Relaxed surfaces of Ag14Cd10Cs3 (P-3)

Miller indices refer to the conventional cell with roughly a = 5.0 Å, c = 33.3 Å. A slab's termination, or an adsorbate's site, needn't be the most stable one. Unless it was free, the lattice is the bulk crystal's, which may come from another functional.

A (01-12) slab (42 Ag, 30 Cd and 9 Cs atoms), relaxed in r2SCAN+rVV10 with the first 47 atoms held:
81
Lattice="5.0707 0 0 0 34.4927 0 0 0 31.9798" pbc="T T F"
Cd 0.852 10.019 12.437
Cd 1.702 27.084 12.473
Ag 2.535 32.178 12.647
Ag 3.38 2.614 12.859
Ag 4.226 7.617 13.065
Ag 0.85 29.86 13.26
Cs 0 23.748 13.353
Ag 1.694 0.366 13.452
Cd 2.535 5.298 13.67
Cd 3.385 10.387 13.833
Cd 4.221 27.46 13.9
Cd 0 32.55 14.063
Ag 0.842 2.988 14.281
Cs 2.535 14.1 14.38
Ag 1.685 7.988 14.474
Ag 3.38 30.23 14.668
Ag 4.226 0.741 14.875
Ag 0 5.669 15.086
Cd 0.834 10.763 15.26
Cd 1.683 27.828 15.297
Cd 2.535 32.915 15.48
Ag 3.384 3.361 15.696
Ag 4.23 8.36 15.888
Cs 2.535 19.483 15.99
Ag 0.841 30.605 16.092
Ag 1.686 1.112 16.284
Cd 2.535 6.05 16.499
Cd 3.387 11.137 16.683
Cd 4.237 28.203 16.72
Ag 0 33.296 16.894
Ag 0.845 3.732 17.105
Ag 1.691 8.735 17.312
Ag 3.386 30.978 17.506
Cs 2.535 24.866 17.6
Ag 4.229 1.484 17.699
Cd 0 6.416 17.917
Cd 0.85 11.505 18.079
Cd 1.686 28.578 18.147
Cd 2.535 33.668 18.31
Ag 3.377 4.107 18.528
Cs 0 15.218 18.627
Ag 4.22 9.106 18.72
Ag 0.844 31.349 18.915
Ag 1.691 1.859 19.121
Ag 2.535 6.788 19.333
Cd 3.369 11.881 19.506
Cd 4.219 28.946 19.543
Cd 3.282 8.437 8.274
Ag 1.597 6.283 8.956
Cd 5.001 4 9.35
Cd 0.756 8.934 9.53
Cs 0.829 12.578 9.526
Ag 3.335 1.804 10.143
Ag 4.165 6.649 10.274
Ag 1.659 34.055 10.744
Ag 2.481 4.413 10.785
Cd 3.356 9.684 10.994
Cd 5.068 31.715 11.178
Cs 4.943 18.065 11.275
Ag 0.81 2.171 11.405
Ag 1.696 7.203 11.706
Ag 3.37 29.497 11.973
Ag 4.209 34.413 12.01
Cd 0.004 4.873 12.283
Cd 5.067 34.092 19.697
Ag 0.861 4.553 19.97
Ag 1.701 9.469 20.007
Ag 3.374 31.762 20.273
Ag 4.261 2.302 20.575
Cs 0.127 20.9 20.705
Cd 0.003 7.25 20.801
Cd 1.715 29.282 20.985
Ag 2.59 0.06 21.195
Ag 3.412 4.91 21.236
Ag 0.905 32.317 21.706
Ag 1.735 2.669 21.836
Cd 4.315 30.031 22.45
Cs 4.242 26.387 22.454
Cd 0.07 0.472 22.63
Ag 3.474 32.682 23.024
Cd 1.788 30.529 23.706

A (01-12) slab (70 Ag, 50 Cd and 15 Cs atoms), relaxed in r2SCAN+rVV10 with the first 47 atoms held:
135
Lattice="5.0707 0 0 0 34.4927 0 0 0 40.4731" pbc="T T F"
Cd 3.387 11.137 16.683
Cd 4.237 28.203 16.72
Ag 0 33.296 16.894
Ag 0.845 3.732 17.105
Ag 1.691 8.735 17.312
Ag 3.386 30.978 17.506
Cs 2.535 24.866 17.6
Ag 4.229 1.484 17.699
Cd 0 6.416 17.917
Cd 0.85 11.505 18.079
Cd 1.686 28.578 18.147
Cd 2.535 33.668 18.31
Ag 3.377 4.107 18.528
Cs 0 15.218 18.627
Ag 4.22 9.106 18.72
Ag 0.844 31.349 18.915
Ag 1.691 1.859 19.121
Ag 2.535 6.788 19.333
Cd 3.369 11.881 19.506
Cd 4.219 28.946 19.543
Cd 0 34.033 19.727
Ag 0.849 4.479 19.942
Ag 1.695 9.478 20.134
Cs 0 20.601 20.237
Ag 3.376 31.724 20.339
Ag 4.222 2.23 20.531
Cd 0 7.168 20.746
Cd 0.852 12.256 20.93
Cd 1.702 29.321 20.967
Ag 2.535 34.414 21.14
Ag 3.38 4.85 21.352
Ag 4.226 9.853 21.558
Cs 0 25.984 21.847
Ag 0.85 32.096 21.753
Ag 1.694 2.602 21.946
Cd 2.535 7.534 22.163
Cd 3.385 12.623 22.326
Cd 4.221 29.697 22.394
Cd 0 0.293 22.556
Ag 0.842 5.225 22.774
Cs 2.535 16.336 22.873
Ag 1.685 10.224 22.967
Ag 3.38 32.467 23.161
Ag 4.226 2.977 23.368
Ag 0 7.906 23.579
Cd 0.834 12.999 23.753
Cd 1.683 30.064 23.79
Cd 3.243 8.517 8.315
Ag 1.623 6.275 8.955
Cs 0.927 12.459 9.077
Cd 5.04 3.989 9.401
Cd 0.72 8.913 9.568
Ag 3.345 1.817 10.171
Ag 4.174 6.631 10.251
Cs 0.023 17.959 10.681
Ag 2.498 4.411 10.811
Ag 1.657 34.095 10.754
Cd 3.324 9.801 10.981
Cd 5.06 31.797 11.152
Ag 0.812 2.177 11.455
Cs 4.298 24.563 11.465
Ag 1.717 7.211 11.693
Ag 3.439 29.565 11.917
Ag 4.2 34.42 12.032
Cd 0.009 4.872 12.312
Cd 1.733 27.336 12.306
Cd 0.814 10.052 12.384
Ag 2.534 32.138 12.563
Ag 3.365 2.589 12.915
Ag 4.247 7.596 13.017
Ag 0.865 29.921 13.228
Ag 1.684 0.337 13.501
Cd 2.542 5.282 13.667
Cs 3.131 13.89 13.833
Cd 4.257 27.531 13.814
Cd 3.356 10.242 13.867
Cd 5.058 32.551 14.082
Ag 0.84 2.966 14.298
Ag 1.675 7.968 14.479
Ag 3.363 30.248 14.695
Ag 4.221 0.724 14.884
Ag 0 5.667 15.11
Cd 0.831 10.822 15.241
Cs 2.426 19.634 15.336
Cd 1.698 27.852 15.287
Cd 2.53 32.899 15.471
Ag 3.383 3.361 15.71
Ag 4.241 8.35 15.895
Ag 0.821 30.604 16.096
Ag 1.689 1.103 16.3
Cd 2.538 6.047 16.501
Cd 2.533 0.662 23.972
Ag 3.381 5.606 24.173
Ag 4.249 10.598 24.377
Ag 0.83 32.852 24.578
Ag 1.687 3.348 24.763
Cd 2.541 8.303 25.002
Cs 2.645 21.567 25.137
Cd 3.373 13.349 25.186
Cd 4.24 30.38 25.232
Ag 0 1.042 25.363
Ag 0.849 5.985 25.589
Ag 1.708 10.954 25.778
Ag 3.396 33.234 25.994
Ag 4.23 3.743 26.175
Cd 0.013 8.65 26.391
Cs 1.94 27.312 26.64
Cd 1.714 30.96 26.606
Cd 0.814 13.67 26.659
Cd 2.529 1.427 26.806
Ag 3.386 6.371 26.972
Ag 4.206 11.281 27.245
Ag 0.823 33.605 27.456
Ag 1.706 4.12 27.558
Ag 2.537 9.064 27.91
Cd 4.257 31.149 28.089
Cd 5.061 1.837 28.161
Cd 3.338 13.866 28.167
Ag 0.871 6.782 28.441
Ag 1.632 11.637 28.556
Ag 3.353 33.99 28.78
Ag 4.259 4.532 29.018
Cs 0.773 16.639 29.008
Cd 0.01 9.404 29.321
Cd 1.746 31.401 29.492
Ag 2.572 2.298 29.662
Ag 3.414 7.106 29.719
Cs 5.048 23.242 29.792
Ag 0.897 0.078 30.222
Ag 1.726 4.892 30.303
Cd 4.351 32.288 30.905
Cd 0.031 2.72 31.072
Cs 4.144 28.743 31.396
Ag 3.448 0.434 31.518
Cd 1.828 32.685 32.158

A (02-23) slab (70 Ag, 50 Cd and 15 Cs atoms), relaxed in r2SCAN+rVV10 with the first 80 atoms held:
135
Lattice="5.0707 0 0 -2.5353 68 0 0 0 31.1169" pbc="T T F"
Ag -1.685 63.016 12.405
Ag 3.38 2.274 12.457
Cd 0.852 9.691 12.498
Cs 0 47.217 12.538
Cd 0 31.502 12.658
Ag 2.535 38.759 12.717
Ag 1.694 -0.007 12.909
Cd 1.686 60.581 12.894
Ag 4.226 7.254 12.975
Ag 3.376 29.158 13.124
Ag 0.849 36.417 13.181
Cd 3.369 43.832 13.208
Cd 2.535 4.902 13.434
Cd 2.535 65.651 13.374
Cd 1.702 26.721 13.601
Ag -0.849 34.135 13.628
Ag 1.695 41.394 13.685
Ag 0.844 63.298 13.833
Ag 0.842 2.559 13.9
Cd 3.385 9.971 13.915
Ag 2.535 31.793 14.092
Cd 0 39.051 14.151
Cs 0 23.335 14.27
Cd -0.852 60.861 14.311
Ag 4.226 0.278 14.352
Ag 1.685 7.536 14.404
Cs 0 52.489 14.481
Ag 0.85 29.441 14.559
Ag 3.38 36.699 14.611
Cs 2.535 13.642 14.692
Cd 0.852 44.117 14.652
Cd 0 65.927 14.812
Ag 0 5.184 14.871
Cd -0.85 27.007 15.048
Ag 1.694 34.419 15.063
Ag -0.844 41.68 15.13
Ag 3.384 2.842 15.335
Ag -1.695 63.583 15.278
Cd 0.834 10.257 15.362
Cd 0 32.076 15.528
Cd 2.535 39.327 15.589
Ag 1.686 0.561 15.782
Ag 4.23 7.82 15.839
Cd 1.702 61.146 15.755
Ag 3.38 29.724 15.987
Ag 0.842 36.984 16.054
Cd 3.385 44.396 16.069
Ag 2.535 66.219 16.246
Cd 2.535 5.476 16.305
Cs 0 57.761 16.424
Cd 1.683 27.286 16.465
Ag -0.845 34.704 16.506
Cs 2.535 18.914 16.636
Ag 1.685 41.962 16.558
Ag 0.85 63.867 16.713
Ag 0.845 3.125 16.765
Cd 3.387 10.542 16.806
Cs 2.535 48.068 16.847
Cd 2.535 32.352 16.966
Ag 0 39.61 17.025
Ag 4.229 0.844 17.217
Cd -0.85 61.432 17.202
Ag 1.691 8.105 17.284
Ag 0.841 30.009 17.432
Ag 3.384 37.268 17.489
Cd 0.834 44.682 17.516
Cd 0 5.753 17.743
Cd 0 66.501 17.683
Cd -0.834 27.572 17.909
Ag 1.686 34.986 17.936
Ag -0.841 42.245 17.993
Ag -1.691 64.149 18.142
Ag 3.377 3.41 18.208
Cd 0.85 10.822 18.223
Ag 0 32.644 18.4
Cd 2.535 39.902 18.459
Cs 2.535 24.186 18.579
Cd 1.683 61.712 18.619
Ag 1.691 1.129 18.66
Ag 4.22 8.387 18.712
Cs -0.294 63.794 8.002
Cd 3.27 8.404 8.252
Ag 1.596 6.191 8.793
Cd -0.071 3.888 9.06
Cd 0.746 8.803 9.532
Ag 3.319 1.633 9.701
Cs 0.851 12.436 9.737
Ag 4.163 6.477 10.135
Ag -0.903 67.349 10.159
Cd 3.335 42.94 10.363
Cd 2.436 65.078 10.435
Ag 2.479 4.207 10.5
Ag 1.651 40.725 10.93
Ag 0.803 1.923 10.987
Cd 3.352 9.46 11.043
Ag 0.961 62.721 11.067
Cd 0.003 38.385 11.219
Cd -0.849 60.619 11.259
Ag 1.641 67.647 11.466
Ag 1.694 6.932 11.592
Cd 0.811 43.423 11.644
Cs -0.161 17.788 11.79
Ag 3.377 36.164 11.864
Ag -0.037 65.287 11.877
Cd 0.002 4.573 12.03
Ag 1.683 33.852 12.328
Ag -0.845 41.01 12.252
Ag 0.852 37.551 18.789
Ag 3.38 30.394 18.865
Cd 2.533 66.83 19.088
Ag 2.57 6.115 19.239
Ag -0.842 35.239 19.253
Cs 2.684 53.618 19.313
Cd 1.724 27.984 19.472
Ag 0.841 64.471 19.525
Ag 0.894 3.756 19.652
Cd 3.384 10.786 19.86
Cd 2.532 33.019 19.899
Ag 4.268 1.479 20.129
Ag 1.576 8.682 20.052
Cd -0.816 61.941 20.075
Ag 0.883 30.679 20.188
Ag 0.056 67.196 20.617
Cd 0.092 6.327 20.677
Cd -0.8 28.461 20.755
Ag 3.439 4.053 20.958
Ag -1.628 64.925 20.983
Ag 1.751 1.769 21.417
Cs 0.002 20.097 21.434
Cs 1.691 58.968 21.368
Cd 1.789 62.6 21.587
Cd -2.464 67.515 22.058
Ag 0.938 65.211 22.324
Cd -0.735 62.997 22.866
Cs 2.801 7.541 23.123

A (11-25) slab (70 Ag, 50 Cd and 15 Cs atoms), relaxed in r2SCAN+rVV10 with the first 47 atoms held:
135
Lattice="8.7827 0 0 -4.3914 35.6835 0 0 0 27.9219" pbc="T T F"
Ag 0.002 7.96 12.238
Ag 2.931 7.963 12.247
Ag 5.85 7.962 12.244
Cs 1.464 24.576 12.257
Ag 1.459 0.415 12.399
Ag 4.393 0.413 12.395
Ag 7.322 0.416 12.402
Cd -1.454 28.4 12.605
Cd 1.465 28.407 12.622
Cd 4.381 28.401 12.607
Cd 0.011 10.885 12.945
Cd 2.926 10.88 12.93
Cd 5.846 10.886 12.947
Ag 1.461 3.187 13.15
Ag 4.39 3.19 13.157
Ag 7.323 3.188 13.153
Cs 2.928 14.71 13.295
Ag -1.458 31.324 13.308
Ag 1.46 31.323 13.305
Ag 4.389 31.326 13.314
Cd 1.464 6.022 13.884
Ag 4.391 6.021 13.885
Cd 7.319 6.028 13.882
Cs 4.391 20.093 13.961
Cd -1.464 34.165 14.038
Cd 1.464 34.159 14.04
Ag 4.391 34.166 14.037
Ag 1.458 8.863 14.614
Ag 4.393 8.861 14.608
Ag 7.322 8.864 14.617
Cs -2.928 25.477 14.627
Ag 0.002 1.314 14.765
Ag 2.93 1.316 14.772
Ag 5.851 1.315 14.769
Cd -2.926 29.307 14.992
Cd -0.011 29.302 14.977
Cd 2.937 29.301 14.975
Cd 1.454 11.787 15.317
Cd 4.402 11.786 15.315
Cd 7.318 11.78 15.3
Ag -0.002 4.09 15.527
Ag 2.932 4.089 15.522
Ag 5.853 4.088 15.52
Cs -1.464 15.611 15.665
Ag -2.931 32.224 15.675
Ag -0.002 32.227 15.684
Ag 2.933 32.225 15.678
Cs -3.015 27.528 6.348
Cs 3.054 11.943 7.395
Cd 2.921 8.427 8.096
Cd 0.014 8.729 8.176
Cd 5.844 8.707 8.167
Ag 1.466 1.424 8.572
Ag 4.39 1.447 8.571
Ag 7.316 1.418 8.572
Cs 3.969 17.409 8.713
Ag 1.466 29.656 8.689
Ag -1.469 29.664 8.757
Ag 4.395 29.687 8.76
Cd 1.483 4.211 9.026
Cd 7.297 4.199 9.016
Cd -1.494 32.427 9.132
Cd 1.477 32.417 9.148
Ag 4.391 4.189 9.193
Ag 4.388 32.399 9.32
Ag 1.438 6.92 9.925
Ag 4.413 6.929 9.921
Ag 7.328 6.918 9.866
Cd 0.003 27.575 10.01
Cd 2.933 27.564 9.982
Ag -1.454 35.157 9.99
Ag 1.452 35.151 9.984
Ag 4.392 35.162 9.989
Cd -2.926 27.546 10.155
Cs -1.282 13.524 10.402
Cd 7.312 9.853 10.532
Cd 1.474 9.995 10.5
Cd 4.385 9.971 10.508
Ag -0.001 2.3 10.82
Ag 2.924 2.287 10.819
Ag 5.858 2.282 10.82
Ag -2.924 30.497 11.035
Ag 0.01 30.5 11.017
Ag 2.911 30.484 11.018
Cs -0.261 19.088 11.29
Ag -0.006 5.083 11.532
Cd 2.917 5.092 11.532
Cd 5.876 5.091 11.529
Cd -2.915 33.292 11.648
Ag -0.002 33.288 11.64
Cd 2.913 33.29 11.644
Ag 0.002 6.899 16.281
Cd 2.915 6.895 16.274
Cd 5.869 6.897 16.278
Cd -2.917 35.095 16.39
Ag 0.006 35.104 16.39
Cd 2.907 35.096 16.393
Cs 0.261 21.099 16.632
Ag -0.01 9.687 16.905
Ag 2.924 9.69 16.887
Ag 5.872 9.703 16.904
Ag 1.468 2.217 17.103
Ag 4.392 2.204 17.102
Ag 7.316 2.222 17.102
Cd -1.474 30.191 17.422
Cd 4.398 30.216 17.414
Cd 1.471 30.334 17.39
Cs 1.282 26.663 17.52
Cd 2.926 12.641 17.767
Ag 1.454 5.03 17.932
Ag 4.391 5.025 17.933
Ag 7.33 5.036 17.938
Cd -0.003 12.612 17.912
Cd 5.849 12.623 17.94
Ag -1.438 33.267 17.997
Ag 4.37 33.258 18.001
Ag 1.455 33.269 18.056
Ag 4.395 7.788 18.602
Ag 0 0.314 18.729
Cd 1.494 7.76 18.79
Cd 7.306 7.77 18.774
Cd 2.908 0.292 18.896
Cd 5.877 0.305 18.906
Ag 1.469 10.523 19.165
Ag 4.388 10.5 19.162
Ag 7.317 10.531 19.233
Cs 4.814 22.778 19.209
Ag 0.002 3.057 19.351
Ag 2.925 3.08 19.35
Ag 5.858 3.085 19.35
Cd -0.014 31.458 19.746
Cd 2.939 31.48 19.755
Cd -2.921 31.76 19.826
Cs -3.054 28.244 20.527
Cs 3.015 12.659 21.573

A (11-24) slab (70 Ag, 50 Cd and 15 Cs atoms), relaxed in r2SCAN+rVV10 with the first 48 atoms held:
135
Lattice="8.7827 0 0 0 34.8635 0 0 0 28.2121" pbc="T T F"
Ag 0.002 7.656 12.153
Ag 2.931 7.659 12.162
Ag 5.85 7.658 12.158
Cs 0 18.907 12.271
Ag 2.933 30.156 12.383
Ag 5.852 30.155 12.38
Ag 8.781 30.158 12.389
Ag 1.461 2.832 12.738
Ag 4.39 2.834 12.745
Ag 7.323 2.833 12.741
Cd 2.926 10.522 13.041
Cd 0.011 10.526 13.057
Cd 5.846 10.527 13.059
Cs 1.464 24.232 13.301
Ag 0 32.942 13.303
Cd 2.928 32.941 13.304
Cd 5.855 32.934 13.306
Cd 1.464 5.61 13.663
Ag 4.391 5.609 13.664
Cd 7.319 5.617 13.661
Cs 2.928 14.318 13.666
Cd 1.465 28.029 13.926
Cd 4.381 28.025 13.91
Cd 7.328 28.024 13.908
Ag 0.002 0.853 14.222
Ag 2.93 0.856 14.229
Ag 5.851 0.855 14.226
Ag 1.458 8.395 14.584
Ag 4.393 8.393 14.578
Ag 7.322 8.396 14.587
Cs 4.391 19.644 14.696
Ag 1.46 30.892 14.805
Ag 4.389 30.895 14.814
Ag 7.324 30.893 14.809
Ag 2.932 3.57 15.166
Ag 5.853 3.57 15.163
Ag 8.781 3.572 15.171
Cd 1.454 11.264 15.485
Cd 4.402 11.264 15.483
Cd 7.318 11.259 15.467
Cs 5.855 24.97 15.727
Cd 1.464 33.671 15.732
Ag 4.391 33.679 15.729
Cd 7.319 33.678 15.729
Ag 0 6.347 16.089
Cd 5.855 6.348 16.089
Cd 2.928 6.355 16.087
Cs 7.319 15.056 16.091
Cd 0.017 29.051 7.443
Cs 3.065 11.961 7.587
Cd 2.934 28.466 7.626
Cd 5.896 28.481 7.61
Cd 2.919 8.397 8.095
Cs 0.112 25.57 8.128
Cd 5.846 8.64 8.157
Cd 0.014 8.652 8.169
Cd 2.919 31.477 8.39
Cd 5.867 31.477 8.392
Ag 8.781 31.6 8.547
Cs 4.537 25.042 8.685
Cd 1.474 3.969 8.762
Cd 7.308 3.965 8.757
Ag 4.392 4.024 8.923
Cs 4.231 17.816 9.332
Ag 2.939 34.195 9.456
Ag 5.845 34.194 9.451
Ag -0.001 34.265 9.469
Ag 7.325 6.743 9.728
Ag 1.439 6.734 9.783
Ag 4.412 6.759 9.791
Ag 1.46 29.392 9.971
Ag 4.405 29.376 9.984
Ag 7.327 29.366 9.978
Ag 2.931 2.016 10.263
Ag 5.852 2.013 10.263
Ag 8.782 2.058 10.301
Cd 7.314 9.665 10.571
Cd 1.471 9.803 10.554
Cd 4.387 9.776 10.562
Cs 7.432 13.348 10.744
Cd 1.476 32.193 10.891
Ag 4.392 32.18 10.886
Cd 7.305 32.189 10.889
Cd 2.917 4.811 11.259
Cd 5.875 4.812 11.257
Ag 8.776 4.822 11.275
Cd 2.915 27.263 11.329
Cd 5.874 27.243 11.414
Cd 8.782 27.304 11.406
Ag 1.466 0.135 11.829
Ag 4.391 0.125 11.818
Ag 7.317 0.134 11.83
Cd 2.925 28.636 16.428
Cd 8.782 28.725 16.391
Cd 5.858 28.757 16.399
Ag 4.393 1.534 16.65
Ag 1.469 1.552 16.641
Ag 7.311 1.553 16.641
Ag 2.917 9.081 16.92
Ag 5.88 9.086 16.93
Ag 8.78 9.063 16.958
Ag 2.938 31.658 17.149
Ag 5.849 31.651 17.162
Ag 8.781 31.654 17.165
Ag 1.457 4.325 17.517
Ag 4.391 4.313 17.517
Ag 7.328 4.318 17.519
Cs 0.309 20.574 17.697
Cd 2.934 12.155 17.922
Cd 5.828 12.086 18.104
Cd 8.777 12.098 18.053
Ag 8.773 34.493 18.22
Cd 5.884 34.528 18.393
Cd 2.911 34.551 18.384
Ag 4.394 7.135 18.554
Cd 7.291 7.23 18.754
Cd 1.504 7.253 18.779
Cd 4.393 29.577 18.842
Cd 7.322 29.612 18.847
Cd 1.486 29.756 18.84
Ag 0.001 2.332 18.982
Ag 2.923 2.395 19
Ag 5.856 2.381 18.996
Ag 4.394 9.851 19.167
Ag 1.489 10.014 19.199
Cs 0.918 26.17 19.163
Ag 7.32 9.978 19.259
Ag 4.384 32.372 19.472
Ag 7.331 32.384 19.48
Ag 1.449 32.463 19.493
Ag 0.007 5.049 19.8
Ag 2.937 5.063 19.821
Ag 5.848 5.055 19.816
Cs 4.85 22.656 20.177
Cs 3.42 11.964 21.707
